Relaxed structures from a DFT study of O at the coincidence interface of Ir(111) with TiN(001)

They can include metastable forms and reference structures, such as a clean host or a free molecule. Learned potentials proposed many of the starting structures, and made any amorphous part.

A periodic cell (Ir95N44OTi44), relaxed in r2SCAN with the first 38 atoms held:
184
Lattice="-2.7187 9.4178 0 -10.8748 0 0 0.2571 1.3973 22.3014" pbc="T T T"
N -5.937 3.401 18.472
N -7.629 5.966 18.516
N -6.96 10.257 18.512
N -11.836 6.86 18.606
N -2.69 9.404 18.612
N -8.371 1.734 18.723
N -9.361 8.602 18.7
Ti -6.284 1.342 18.767
Ti -10.405 1.964 18.813
N -1.811 2.458 18.809
Ti -3.92 2.897 18.772
Ti -7.946 3.894 18.773
N -10.057 4.355 18.791
Ti -1.383 4.905 18.84
N -3.48 5.051 18.765
Ti -5.589 5.459 18.767
Ti -9.641 6.406 18.839
Ti -3.129 7.415 18.84
N -5.197 7.61 18.753
Ti -7.311 8.134 18.844
Ti -11.398 8.884 18.81
Ti -4.929 9.83 18.854
Ir -3.888 4.589 20.838
Ir -7.953 2.192 20.867
Ir -2.466 2.212 20.887
Ir -9.377 4.56 20.905
Ir -5.247 6.966 20.889
Ir -9.305 9.245 20.907
Ir -5.199 2.216 21.119
Ir -6.604 4.586 21.119
Ir -7.972 6.931 21.127
Ir -6.56 9.273 21.144
Ir -10.712 6.916 21.18
Ir -2.5 6.92 21.243
Ir -12.048 9.262 21.243
Ir -3.856 9.263 21.194
Ir -10.679 2.202 21.27
Ir -1.155 4.558 21.277
Ir -9.608 9.403 0.937
Ir -8.252 2.343 0.961
Ir -2.803 2.35 1.044
Ir -5.501 2.375 0.988
Ir -9.606 4.701 1.042
Ir -6.858 4.717 0.998
Ir -4.168 4.719 1.013
Ir -8.24 7.061 1.017
Ir -5.506 7.087 1.042
Ir -6.862 9.456 1.011
Ir -10.928 2.363 1.136
Ir -1.416 4.702 1.143
Ir -10.943 7.081 1.089
Ir -2.778 7.053 1.134
Ir -12.296 9.439 1.112
Ir -4.149 9.417 1.099
Ir -6.856 1.561 3.219
Ir -4.165 1.564 3.234
Ir -8.212 3.919 3.227
Ir -5.517 3.926 3.23
Ir -6.873 6.28 3.217
Ir -8.23 8.634 3.213
Ir -9.553 1.571 3.319
Ir -1.43 1.563 3.273
Ir -10.909 3.928 3.314
Ir -2.801 3.914 3.264
Ir -12.277 6.277 3.303
Ir -9.567 6.285 3.272
Ir -4.167 6.271 3.26
Ir -10.922 8.638 3.281
Ir -5.528 8.631 3.263
Ir -2.772 8.629 3.284
Ir -4.155 3.114 5.448
Ir -5.523 5.477 5.448
Ir -4.145 7.838 5.446
Ir -10.918 0.784 5.479
Ir -8.18 0.781 5.52
Ir -5.512 0.771 5.497
Ir -2.789 0.772 5.456
Ir -9.547 3.144 5.525
Ir -6.865 3.118 5.481
Ir -1.416 3.14 5.462
Ir -10.914 5.504 5.533
Ir -8.222 5.486 5.506
Ir -2.779 5.485 5.45
Ir -9.566 7.844 5.527
Ir -12.275 7.857 5.51
Ir -6.885 7.851 5.478
Ir -2.773 2.326 7.635
Ir -10.926 2.364 7.641
Ir -4.138 4.712 7.612
Ir -5.517 7.074 7.638
Ir -2.804 7.062 7.646
Ir -4.147 9.396 7.642
Ir -5.504 2.335 7.681
Ir -6.86 4.677 7.67
Ir -1.421 4.711 7.652
Ir -12.277 9.418 7.692
Ir -6.831 9.406 7.717
Ir -8.179 2.345 7.814
Ir -9.545 4.715 7.81
Ir -10.919 7.074 7.803
Ir -8.203 7.057 7.759
Ir -9.54 9.389 7.86
Ir -4.077 1.554 9.836
Ir -1.387 1.603 9.806
Ir -5.442 3.875 9.849
Ir -2.77 3.916 9.843
Ir -4.223 6.148 9.804
Ir -6.868 6.166 9.823
Ir -2.755 8.712 9.835
Ir -9.61 1.534 9.884
Ir -10.996 3.875 9.875
Ir -12.373 6.246 9.879
Ir -7.994 8.534 10.102
Ir -10.999 8.601 10.112
Ir -6.763 1.481 10.2
Ir -8.223 3.841 10.242
Ir -9.616 6.23 10.254
O -4.474 7.994 10.558
Ti -1.758 2.677 12.112
Ti -3.437 5.1 12.15
Ti -5.15 7.555 12.218
Ti -4.105 0.78 12.286
N -6.368 1.318 12.325
Ti -8.483 1.75 12.264
Ti -5.899 3.4 12.291
Ti -10.217 4.268 12.297
Ti -7.667 5.978 12.28
Ti -11.965 6.893 12.287
N -7.29 8.159 12.254
Ti -9.427 8.612 12.291
N -11.505 8.983 12.339
Ti -2.8 9.595 12.31
N -8.059 3.87 12.371
N -9.78 6.406 12.367
N -4.836 9.863 12.495
N -10.577 2.206 12.57
N -3.827 3.017 12.559
N -1.389 4.707 12.604
N -5.544 5.527 12.554
N -3.091 7.188 12.592
Ti -6.329 1.297 14.436
N -5.939 3.413 14.436
N -7.67 5.993 14.42
Ti -9.772 6.426 14.444
Ti -7.295 8.122 14.439
N -9.402 8.567 14.413
N -6.922 10.27 14.425
N -8.423 1.722 14.457
Ti -3.778 2.949 14.482
Ti -8.078 3.876 14.468
N -10.147 4.299 14.524
Ti -1.364 4.746 14.548
Ti -5.537 5.518 14.482
N -11.87 6.849 14.479
Ti -3.102 7.295 14.51
N -5.196 7.687 14.482
Ti -11.512 8.973 14.48
N -2.728 9.423 14.463
Ti -4.812 9.863 14.493
Ti -10.54 2.135 14.551
N -1.744 2.559 14.594
N -3.46 5.119 14.591
Ti -5.938 3.395 16.539
Ti -9.371 8.589 16.544
N -6.316 1.277 16.564
Ti -8.4 1.693 16.582
N -3.824 2.985 16.637
N -8.043 3.84 16.581
N -5.548 5.556 16.626
Ti -7.669 6.043 16.558
N -9.75 6.432 16.598
Ti -11.829 6.886 16.615
Ti -5.204 7.669 16.627
N -7.288 8.121 16.593
N -11.475 8.994 16.615
Ti -2.741 9.412 16.613
Ti -6.918 10.195 16.559
N -10.513 2.152 16.702
Ti -1.73 2.566 16.747
Ti -10.137 4.26 16.683
N -1.353 4.686 16.724
Ti -3.45 5.133 16.689
N -3.099 7.26 16.676
N -4.83 9.812 16.657

A periodic cell (Ir95N44OTi44), relaxed in r2SCAN with the first 38 atoms held:
184
Lattice="-2.7187 9.4178 0 -10.8748 0 0 0.2571 1.3973 22.3014" pbc="T T T"
N -5.937 3.401 18.472
N -7.629 5.966 18.516
N -6.96 10.257 18.512
N -11.836 6.86 18.606
N -2.69 9.404 18.612
N -8.371 1.734 18.723
N -9.361 8.602 18.7
Ti -6.284 1.342 18.767
Ti -10.405 1.964 18.813
N -1.811 2.458 18.809
Ti -3.92 2.897 18.772
Ti -7.946 3.894 18.773
N -10.057 4.355 18.791
Ti -1.383 4.905 18.84
N -3.48 5.051 18.765
Ti -5.589 5.459 18.767
Ti -9.641 6.406 18.839
Ti -3.129 7.415 18.84
N -5.197 7.61 18.753
Ti -7.311 8.134 18.844
Ti -11.398 8.884 18.81
Ti -4.929 9.83 18.854
Ir -3.888 4.589 20.838
Ir -7.953 2.192 20.867
Ir -2.466 2.212 20.887
Ir -9.377 4.56 20.905
Ir -5.247 6.966 20.889
Ir -9.305 9.245 20.907
Ir -5.199 2.216 21.119
Ir -6.604 4.586 21.119
Ir -7.972 6.931 21.127
Ir -6.56 9.273 21.144
Ir -10.712 6.916 21.18
Ir -2.5 6.92 21.243
Ir -12.048 9.262 21.243
Ir -3.856 9.263 21.194
Ir -10.679 2.202 21.27
Ir -1.155 4.558 21.277
Ir -8.257 2.364 0.948
Ir -9.608 9.424 0.94
Ir -5.499 2.391 0.978
Ir -2.806 2.368 1.038
Ir -9.606 4.722 1.029
Ir -6.856 4.736 0.986
Ir -4.162 4.739 1.036
Ir -8.242 7.081 1.015
Ir -5.511 7.104 1.045
Ir -6.862 9.473 1.008
Ir -10.931 2.384 1.118
Ir -1.42 4.723 1.132
Ir -10.944 7.105 1.088
Ir -2.78 7.08 1.144
Ir -4.153 9.438 1.088
Ir -12.296 9.456 1.096
Ir -6.869 1.594 3.211
Ir -4.17 1.599 3.238
Ir -8.224 3.947 3.223
Ir -5.535 3.946 3.216
Ir -6.881 6.302 3.217
Ir -8.234 8.664 3.209
Ir -9.563 1.588 3.274
Ir -1.432 1.591 3.261
Ir -2.816 3.945 3.253
Ir -10.934 3.964 3.288
Ir -12.286 6.303 3.298
Ir -9.578 6.316 3.269
Ir -4.178 6.295 3.266
Ir -10.931 8.67 3.275
Ir -5.532 8.66 3.253
Ir -2.776 8.654 3.28
Ir -2.773 0.826 5.444
Ir -9.607 3.153 5.367
Ir -4.145 7.876 5.431
Ir -10.935 0.826 5.484
Ir -8.225 0.828 5.528
Ir -5.533 0.83 5.469
Ir -6.895 3.169 5.5
Ir -4.16 3.171 5.451
Ir -1.429 3.173 5.463
Ir -10.928 5.523 5.527
Ir -8.242 5.514 5.507
Ir -5.537 5.514 5.459
Ir -2.779 5.524 5.451
Ir -12.286 7.902 5.512
Ir -9.58 7.881 5.506
Ir -6.889 7.891 5.46
O -9.754 3.075 7.339
Ir -2.715 2.399 7.614
Ir -4.136 4.757 7.617
Ir -1.432 4.762 7.65
Ir -5.513 7.121 7.616
Ir -2.787 7.111 7.636
Ir -4.128 9.45 7.614
Ir -6.847 9.494 7.633
Ir -5.462 2.407 7.681
Ir -6.862 4.744 7.697
Ir -8.2 7.119 7.702
Ir -12.295 9.471 7.728
Ir -10.936 7.149 7.802
Ir -9.552 9.437 7.756
Ir -8.05 2.29 7.97
Ir -9.585 4.944 7.964
Ir -1.345 1.655 9.732
Ir -4.086 1.589 9.848
Ir -2.748 3.943 9.814
Ir -4.159 6.32 9.826
Ir -5.531 8.645 9.832
Ir -2.846 8.689 9.844
Ir -9.656 1.612 9.921
Ir -10.984 3.887 9.87
Ir -5.445 3.969 9.859
Ir -12.384 6.305 9.877
Ir -6.832 6.322 9.87
Ir -8.194 8.673 9.911
Ir -6.784 1.587 10.246
Ir -11.016 8.665 10.184
Ir -8.227 3.933 10.278
Ir -9.605 6.306 10.321
Ti -1.782 2.625 12.1
Ti -3.437 5.115 12.098
Ti -5.14 7.56 12.134
Ti -8.46 1.674 12.281
Ti -5.846 3.341 12.278
Ti -10.225 4.226 12.297
Ti -7.618 5.978 12.297
Ti -11.924 6.882 12.299
Ti -9.356 8.526 12.277
N -11.474 8.957 12.337
Ti -2.807 9.515 12.341
Ti -6.825 10.089 12.253
N -6.313 1.267 12.358
N -8.063 3.841 12.387
N -9.759 6.405 12.414
N -10.561 2.16 12.536
N -7.234 8.036 12.529
N -4.806 9.829 12.528
N -3.823 2.995 12.554
N -1.381 4.674 12.591
N -5.521 5.522 12.561
N -3.088 7.222 12.575
Ti -6.306 1.265 14.436
N -8.408 1.694 14.449
N -5.926 3.394 14.435
Ti -8.062 3.838 14.444
N -9.385 8.544 14.447
N -6.909 10.237 14.437
Ti -10.544 2.121 14.542
Ti -3.762 2.93 14.475
N -10.142 4.272 14.52
Ti -1.371 4.728 14.535
Ti -5.513 5.503 14.481
N -7.653 5.952 14.455
Ti -9.765 6.39 14.46
N -11.864 6.831 14.478
Ti -3.097 7.295 14.504
N -5.17 7.673 14.547
Ti -7.267 8.107 14.478
Ti -11.485 8.96 14.489
N -2.717 9.4 14.474
Ti -4.814 9.818 14.505
N -1.737 2.537 14.588
N -3.45 5.105 14.588
Ti -5.93 3.381 16.543
N -6.308 1.267 16.57
Ti -8.395 1.685 16.576
N -3.82 2.972 16.635
N -8.038 3.83 16.578
N -5.54 5.545 16.632
Ti -7.663 6.023 16.58
N -9.745 6.423 16.607
Ti -11.829 6.878 16.614
N -7.279 8.106 16.635
Ti -9.375 8.576 16.574
N -11.468 8.984 16.619
Ti -2.726 9.412 16.611
Ti -6.912 10.2 16.58
N -10.508 2.141 16.698
Ti -1.723 2.554 16.744
Ti -10.136 4.245 16.68
N -1.348 4.677 16.72
Ti -3.444 5.119 16.692
N -3.092 7.249 16.683
Ti -5.186 7.659 16.663
N -4.823 9.808 16.674

A periodic cell (Ir96N44OTi44), relaxed in r2SCAN with the first 38 atoms held:
185
Lattice="-2.7187 9.4178 0 -10.8748 0 0 0.2571 1.3973 22.3014" pbc="T T T"
N -5.937 3.401 18.472
N -7.629 5.966 18.516
N -6.96 10.257 18.512
N -11.836 6.86 18.606
N -2.69 9.404 18.612
N -8.371 1.734 18.723
N -9.361 8.602 18.7
Ti -6.284 1.342 18.767
Ti -10.405 1.964 18.813
N -1.811 2.458 18.809
Ti -3.92 2.897 18.772
Ti -7.946 3.894 18.773
N -10.057 4.355 18.791
Ti -1.383 4.905 18.84
N -3.48 5.051 18.765
Ti -5.589 5.459 18.767
Ti -9.641 6.406 18.839
Ti -3.129 7.415 18.84
N -5.197 7.61 18.753
Ti -7.311 8.134 18.844
Ti -11.398 8.884 18.81
Ti -4.929 9.83 18.854
Ir -3.888 4.589 20.838
Ir -7.953 2.192 20.867
Ir -2.466 2.212 20.887
Ir -9.377 4.56 20.905
Ir -5.247 6.966 20.889
Ir -9.305 9.245 20.907
Ir -5.199 2.216 21.119
Ir -6.604 4.586 21.119
Ir -7.972 6.931 21.127
Ir -6.56 9.273 21.144
Ir -10.712 6.916 21.18
Ir -2.5 6.92 21.243
Ir -12.048 9.262 21.243
Ir -3.856 9.263 21.194
Ir -10.679 2.202 21.27
Ir -1.155 4.558 21.277
Ir -8.274 2.355 0.94
Ir -9.625 9.416 0.928
Ir -5.515 2.382 0.978
Ir -2.819 2.362 1.033
Ir -9.622 4.714 1.033
Ir -6.875 4.726 0.99
Ir -4.184 4.731 1.005
Ir -8.257 7.075 1.005
Ir -5.52 7.096 1.034
Ir -6.875 9.465 1.002
Ir -10.945 2.377 1.122
Ir -1.432 4.711 1.138
Ir -10.96 7.094 1.083
Ir -2.792 7.064 1.128
Ir -4.165 9.431 1.087
Ir -12.311 9.45 1.103
Ir -6.894 1.587 3.196
Ir -4.193 1.587 3.227
Ir -8.241 3.94 3.202
Ir -5.542 3.935 3.205
Ir -6.898 6.295 3.199
Ir -4.193 6.284 3.247
Ir -5.55 8.648 3.24
Ir -8.256 8.656 3.194
Ir -9.58 1.596 3.286
Ir -1.451 1.583 3.259
Ir -10.936 3.948 3.304
Ir -2.83 3.931 3.254
Ir -12.301 6.295 3.289
Ir -9.594 6.305 3.254
Ir -2.795 8.648 3.273
Ir -10.949 8.66 3.268
Ir -2.819 0.802 5.416
Ir -4.197 3.157 5.432
Ir -5.563 5.51 5.43
Ir -2.805 5.512 5.431
Ir -6.926 7.872 5.436
Ir -4.169 7.866 5.423
Ir -8.239 0.81 5.514
Ir -5.567 0.816 5.45
Ir -0.074 0.815 5.466
Ir -9.582 3.167 5.502
Ir -6.918 3.155 5.456
Ir -1.439 3.164 5.45
Ir -10.944 5.523 5.515
Ir -8.261 5.507 5.479
Ir -12.307 7.879 5.492
Ir -9.611 7.871 5.497
Ir -2.815 2.382 7.578
Ir -4.183 4.736 7.593
Ir -1.451 4.741 7.633
Ir -5.553 7.09 7.578
Ir -2.817 7.079 7.619
Ir -4.178 9.428 7.61
Ir -6.919 9.461 7.595
Ir -10.973 2.372 7.672
Ir -5.549 2.381 7.678
Ir -6.904 4.719 7.663
Ir -8.263 7.072 7.692
Ir -12.326 9.439 7.7
Ir -8.227 2.374 7.809
Ir -9.582 4.736 7.804
Ir -10.959 7.1 7.786
Ir -9.617 9.431 7.76
Ir -4.214 1.602 9.759
Ir -1.437 1.565 9.811
Ir -5.517 3.96 9.829
Ir -2.81 3.998 9.773
Ir -4.208 6.294 9.808
Ir -5.587 8.591 9.753
Ir -9.663 1.545 9.898
Ir -11.037 3.917 9.865
Ir -6.884 6.29 9.85
Ir -1.536 6.28 9.857
Ir -8.256 8.635 9.899
Ir -2.889 8.629 9.854
Ir -6.849 1.555 10.206
Ir -8.277 3.895 10.228
Ir -9.66 6.279 10.222
Ir -11.062 8.645 10.19
O -2.865 1.648 11.253
Ti -3.447 5.188 12.073
Ti -5.1 7.536 12.069
N -6.311 1.293 12.313
Ti -8.478 1.739 12.287
Ti -1.714 2.837 12.292
Ti -5.849 3.404 12.297
Ti -10.146 4.284 12.268
Ti -7.62 5.976 12.3
Ti -11.891 6.845 12.317
Ti -9.377 8.519 12.255
N -11.467 8.947 12.34
Ti -2.762 9.436 12.284
Ti -6.774 9.926 12.278
N -8.041 3.854 12.367
N -9.733 6.405 12.372
N -7.214 8.014 12.535
N -10.561 2.197 12.56
N -3.866 3.305 12.641
N -1.361 4.759 12.596
N -5.526 5.54 12.581
N -3.054 7.212 12.599
N -4.733 9.426 12.662
Ti -6.287 1.258 14.393
N -9.377 8.544 14.437
N -6.891 10.241 14.392
N -8.401 1.7 14.451
Ti -10.526 2.113 14.519
N -1.733 2.552 14.527
Ti -3.777 2.981 14.473
N -5.944 3.407 14.453
Ti -8.054 3.856 14.472
N -10.124 4.288 14.529
Ti -5.515 5.554 14.509
N -7.647 5.955 14.458
Ti -9.753 6.412 14.491
N -11.845 6.849 14.487
Ti -3.066 7.264 14.537
Ti -7.277 8.059 14.512
Ti -11.477 8.964 14.486
N -2.682 9.396 14.5
Ti -4.797 9.796 14.499
Ti -1.341 4.754 14.587
N -5.167 7.619 14.637
N -3.434 5.151 14.652
Ti -5.911 3.364 16.541
N -6.301 1.269 16.557
Ti -8.387 1.701 16.579
N -3.816 2.979 16.634
N -8.035 3.831 16.587
N -5.535 5.54 16.65
Ti -7.674 6.016 16.579
N -9.739 6.421 16.619
Ti -11.806 6.862 16.616
N -7.279 8.111 16.649
Ti -9.366 8.596 16.571
N -11.462 8.989 16.617
Ti -2.717 9.408 16.629
Ti -6.917 10.193 16.57
N -10.504 2.143 16.693
Ti -1.721 2.56 16.73
Ti -10.131 4.241 16.688
N -1.339 4.684 16.729
Ti -3.444 5.133 16.706
N -3.085 7.26 16.701
Ti -5.183 7.68 16.679
N -4.817 9.8 16.674

A slab (Ir96N44OTi44), relaxed in r2SCAN with the first 38 atoms held:
185
Lattice="-2.7187 9.4178 0 -10.8748 0 0 0 0 32.82" pbc="T T F"
N -5.937 3.401 12.62
N -4.242 0.839 12.66
N -7.629 5.966 12.664
N -11.836 6.86 12.755
N -9.361 8.602 12.848
N -13.565 9.404 12.761
Ti -6.284 1.342 12.916
N -8.371 1.734 12.872
Ti -3.92 2.897 12.92
Ti -7.946 3.894 12.921
N -10.057 4.355 12.94
N -3.48 5.051 12.913
Ti -5.589 5.459 12.915
N -5.197 7.61 12.901
Ti -2.211 0.412 13.002
Ti -10.405 1.964 12.961
N -1.811 2.458 12.957
Ti -12.258 4.905 12.988
Ti -9.641 6.406 12.987
Ti -3.129 7.415 12.988
Ti -7.311 8.134 12.992
Ti -11.398 8.884 12.959
Ir -7.953 2.192 15.015
Ir -2.466 2.212 15.036
Ir -3.888 4.589 14.987
Ir -5.247 6.966 15.037
Ir -9.377 4.56 15.053
Ir -9.305 9.245 15.056
Ir -5.199 2.216 15.267
Ir -6.604 4.586 15.267
Ir -10.712 6.916 15.329
Ir -7.972 6.931 15.275
Ir -6.56 9.273 15.293
Ir -3.856 9.263 15.343
Ir -10.679 2.202 15.418
Ir -12.03 4.558 15.425
Ir -2.5 6.92 15.391
Ir -12.048 9.262 15.391
O -1.7 2.564 4.43
Ti -1.711 2.555 6.06
N -6.289 1.273 6.508
N -8.038 3.836 6.521
N -5.55 5.541 6.512
N -9.764 6.407 6.532
N -3.079 7.26 6.542
N -7.278 8.114 6.514
N -11.487 8.985 6.532
N -2.089 0.39 6.555
Ti -4.19 0.841 6.648
N -10.486 2.127 6.58
N -3.832 2.987 6.555
Ti -5.937 3.425 6.64
N -12.222 4.714 6.578
Ti -0.001 0.002 6.685
Ti -8.39 1.691 6.683
Ti -10.138 4.265 6.699
Ti -3.431 5.106 6.695
Ti -7.657 5.98 6.651
Ti -11.863 6.853 6.685
Ti -5.171 7.662 6.681
Ti -9.391 8.54 6.672
N -4.188 0.84 8.606
Ti -6.291 1.271 8.637
Ti -3.738 2.961 8.64
N -5.916 3.403 8.587
Ti -8.048 3.841 8.649
Ti -5.549 5.533 8.645
N -7.655 5.975 8.611
N -11.86 6.834 8.644
Ti -7.272 8.113 8.641
N -9.38 8.549 8.644
N -13.588 9.406 8.644
Ti -2.082 0.484 8.653
N -8.408 1.705 8.653
Ti -10.56 2.142 8.685
N -1.719 2.553 8.748
N -10.136 4.27 8.687
Ti -1.359 4.628 8.69
N -3.444 5.118 8.674
Ti -9.761 6.418 8.662
Ti -3.084 7.263 8.68
N -5.178 7.695 8.655
Ti -11.483 8.991 8.673
Ti -4.185 0.833 10.701
Ti -8.379 1.699 10.728
Ti -5.941 3.423 10.676
Ti -7.656 5.999 10.708
Ti -11.85 6.87 10.739
Ti -5.189 7.65 10.741
Ti -9.365 8.559 10.718
Ti -2.738 9.412 10.743
N -2.1 0.408 10.812
N -6.306 1.27 10.757
N -10.511 2.138 10.844
N -3.811 2.975 10.774
N -8.036 3.836 10.77
Ti -10.125 4.274 10.8
Ti -3.447 5.091 10.764
N -5.542 5.548 10.769
N -9.748 6.419 10.799
N -3.092 7.262 10.817
N -7.279 8.116 10.781
N -11.47 8.982 10.799
Ti -1.716 2.55 10.912
N -12.222 4.68 10.857
Ir -6.647 1.391 17.388
Ir -8.016 3.748 17.4
Ir -5.257 3.779 17.438
Ir -3.899 1.443 17.461
Ir -1.196 1.41 17.538
Ir -2.565 3.76 17.488
Ir -9.368 6.103 17.483
Ir -6.615 6.119 17.452
Ir -3.928 6.129 17.462
Ir -10.706 8.484 17.534
Ir -7.995 8.465 17.47
Ir -5.262 8.493 17.496
Ir -9.34 1.422 17.555
Ir -10.693 3.767 17.575
Ir -12.057 6.107 17.589
Ir -2.543 8.459 17.581
Ir -10.703 0.629 19.729
Ir -7.972 0.631 19.715
Ir -5.27 0.631 19.657
Ir -2.565 0.63 19.71
Ir -9.328 2.984 19.738
Ir -6.627 2.978 19.653
Ir -3.924 2.984 19.694
Ir -1.201 2.98 19.717
Ir -10.689 5.335 19.75
Ir -7.98 5.33 19.666
Ir -5.276 5.333 19.681
Ir -2.571 5.331 19.715
Ir -12.053 7.689 19.743
Ir -9.335 7.691 19.702
Ir -6.63 7.693 19.676
Ir -3.929 7.685 19.716
Ir -10.707 2.203 21.94
Ir -7.979 2.2 21.933
Ir -5.274 2.201 21.923
Ir -2.556 2.197 21.925
Ir -6.626 4.548 21.927
Ir -12.069 4.555 21.942
Ir -9.338 4.553 21.94
Ir -3.917 4.552 21.926
Ir -10.7 6.908 21.948
Ir -7.985 6.899 21.931
Ir -5.277 6.905 21.921
Ir -2.55 6.902 21.937
Ir -12.063 9.266 21.941
Ir -9.339 9.26 21.927
Ir -6.635 9.263 21.922
Ir -3.911 9.258 21.93
Ir -9.346 1.413 24.144
Ir -6.627 1.409 24.139
Ir -3.917 1.41 24.134
Ir -1.197 1.412 24.134
Ir -10.707 3.766 24.143
Ir -7.985 3.764 24.147
Ir -5.274 3.762 24.143
Ir -2.558 3.765 24.14
Ir -12.069 6.121 24.147
Ir -9.344 6.119 24.15
Ir -6.63 6.116 24.136
Ir -3.918 6.119 24.139
Ir -10.703 8.477 24.145
Ir -7.989 8.472 24.136
Ir -5.277 8.473 24.133
Ir -2.554 8.476 24.135
Ir -10.713 0.626 26.307
Ir -7.989 0.626 26.315
Ir -5.273 0.619 26.312
Ir -2.555 0.626 26.306
Ir -9.35 2.98 26.315
Ir -6.632 2.975 26.318
Ir -3.916 2.976 26.31
Ir -1.197 2.98 26.308
Ir -10.711 5.335 26.312
Ir -7.99 5.332 26.317
Ir -5.273 5.33 26.311
Ir -2.555 5.337 26.311
Ir -12.072 7.69 26.309
Ir -9.347 7.69 26.316
Ir -6.632 7.683 26.309
Ir -3.916 7.692 26.306

A slab (Ir96N44OTi44), relaxed in r2SCAN with the first 38 atoms held:
185
Lattice="-2.7187 9.4178 0 -10.8748 0 0 0 0 32.82" pbc="T T F"
N -5.937 3.401 12.62
N -4.242 0.839 12.66
N -7.629 5.966 12.664
N -11.836 6.86 12.755
N -9.361 8.602 12.848
N -13.565 9.404 12.761
Ti -6.284 1.342 12.916
N -8.371 1.734 12.872
Ti -3.92 2.897 12.92
Ti -7.946 3.894 12.921
N -10.057 4.355 12.94
N -3.48 5.051 12.913
Ti -5.589 5.459 12.915
N -5.197 7.61 12.901
Ti -2.211 0.412 13.002
Ti -10.405 1.964 12.961
N -1.811 2.458 12.957
Ti -12.258 4.905 12.988
Ti -9.641 6.406 12.987
Ti -3.129 7.415 12.988
Ti -7.311 8.134 12.992
Ti -11.398 8.884 12.959
Ir -7.953 2.192 15.015
Ir -2.466 2.212 15.036
Ir -3.888 4.589 14.987
Ir -5.247 6.966 15.037
Ir -9.377 4.56 15.053
Ir -9.305 9.245 15.056
Ir -5.199 2.216 15.267
Ir -6.604 4.586 15.267
Ir -10.712 6.916 15.329
Ir -7.972 6.931 15.275
Ir -6.56 9.273 15.293
Ir -3.856 9.263 15.343
Ir -10.679 2.202 15.418
Ir -12.03 4.558 15.425
Ir -2.5 6.92 15.391
Ir -12.048 9.262 15.391
N -2.087 0.415 6.53
N -6.296 1.272 6.501
N -10.503 2.132 6.549
N -3.81 2.981 6.518
N -8.035 3.84 6.512
N -5.548 5.547 6.509
N -9.761 6.403 6.523
N -3.079 7.259 6.537
N -7.28 8.117 6.506
N -11.49 8.978 6.527
Ti -5.921 3.411 6.643
N -12.223 4.69 6.553
Ti -4.182 0.846 6.652
Ti -8.407 1.704 6.686
Ti -1.714 2.558 6.711
Ti -10.137 4.264 6.707
Ti -3.439 5.115 6.699
Ti -7.662 5.972 6.651
Ti -11.859 6.831 6.688
Ti -5.176 7.682 6.683
Ti -9.388 8.55 6.672
Ti -13.587 9.408 6.689
N -4.193 0.84 8.61
Ti -6.3 1.264 8.638
N -5.923 3.41 8.592
Ti -8.03 3.842 8.649
Ti -5.545 5.555 8.647
N -7.653 5.978 8.61
N -11.856 6.835 8.649
Ti -7.28 8.117 8.639
N -9.382 8.545 8.644
Ti -2.093 0.407 8.669
N -8.4 1.698 8.658
Ti -10.502 2.128 8.705
N -1.719 2.551 8.704
Ti -3.815 2.979 8.655
N -10.13 4.268 8.693
Ti -12.226 4.691 8.708
N -3.447 5.123 8.681
Ti -9.752 6.414 8.663
Ti -3.084 7.264 8.683
N -5.182 7.692 8.663
Ti -11.484 8.975 8.674
N -13.585 9.402 8.65
Ti -4.189 0.825 10.709
Ti -8.388 1.712 10.732
Ti -5.922 3.411 10.676
Ti -7.658 5.994 10.711
Ti -11.841 6.85 10.745
Ti -9.366 8.564 10.72
Ti -2.725 9.4 10.749
N -2.1 0.4 10.815
N -6.306 1.268 10.757
N -10.501 2.134 10.847
Ti -1.73 2.544 10.841
N -3.815 2.977 10.778
N -8.036 3.838 10.771
Ti -10.124 4.277 10.811
Ti -3.449 5.106 10.776
N -5.542 5.548 10.769
N -9.746 6.418 10.8
N -3.092 7.262 10.819
Ti -5.193 7.666 10.75
N -7.281 8.116 10.782
N -11.469 8.981 10.799
N -12.222 4.689 10.859
Ir -6.641 1.394 17.389
Ir -8.01 3.751 17.402
Ir -5.25 3.782 17.437
Ir -3.893 1.445 17.458
Ir -1.191 1.414 17.539
Ir -2.56 3.763 17.491
Ir -9.362 6.106 17.484
Ir -6.611 6.121 17.453
Ir -3.924 6.132 17.462
Ir -10.701 8.487 17.532
Ir -7.989 8.468 17.47
Ir -5.254 8.495 17.501
Ir -9.334 1.424 17.554
Ir -10.687 3.77 17.574
Ir -12.052 6.112 17.592
Ir -2.54 8.46 17.582
Ir -10.696 0.638 19.729
Ir -7.964 0.639 19.717
Ir -5.263 0.636 19.657
Ir -2.558 0.636 19.708
Ir -9.32 2.988 19.739
Ir -6.62 2.982 19.653
Ir -3.917 2.988 19.696
Ir -1.193 2.984 19.718
Ir -7.974 5.333 19.668
Ir -5.272 5.333 19.681
Ir -2.56 5.331 19.716
Ir -12.039 7.692 19.745
Ir -9.326 7.694 19.701
Ir -6.626 7.696 19.679
Ir -3.921 7.688 19.715
Ir -10.68 5.338 19.751
Ir -7.972 2.201 21.943
Ir -5.264 2.205 21.924
Ir -2.547 2.202 21.925
Ir -9.327 4.557 21.937
Ir -6.614 4.556 21.936
Ir -3.908 4.56 21.927
Ir -7.974 6.905 21.942
Ir -5.259 6.916 21.907
Ir -2.552 6.912 21.922
Ir -12.054 9.258 21.927
Ir -9.332 9.265 21.928
Ir -6.625 9.265 21.922
Ir -3.899 9.267 21.931
Ir -10.695 2.205 21.95
Ir -12.061 4.562 21.951
Ir -10.693 6.911 21.958
Ir -6.617 1.414 24.138
Ir -3.904 1.416 24.128
Ir -1.184 1.418 24.134
Ir -10.694 3.774 24.137
Ir -7.977 3.773 24.138
Ir -5.263 3.77 24.143
Ir -2.545 3.773 24.14
Ir -9.333 6.121 24.143
Ir -3.906 6.125 24.134
Ir -10.696 8.483 24.145
Ir -7.976 8.475 24.137
Ir -5.265 8.473 24.129
Ir -2.541 8.479 24.13
Ir -9.335 1.434 24.162
Ir -12.043 6.12 24.163
Ir -6.633 6.112 24.154
Ir -10.697 0.635 26.304
Ir -7.984 0.645 26.315
Ir -5.253 0.624 26.315
Ir -2.544 0.62 26.305
Ir -6.573 2.955 26.315
Ir -3.901 2.989 26.313
Ir -1.231 2.961 26.307
Ir -5.265 5.332 26.309
Ir -2.537 5.347 26.308
Ir -12.06 7.684 26.307
Ir -6.619 7.676 26.306
Ir -3.904 7.708 26.303
Ir -9.336 7.755 26.315
Ir -9.342 2.955 26.386
Ir -10.724 5.36 26.383
Ir -7.952 5.351 26.388
O -9.342 4.556 27.649
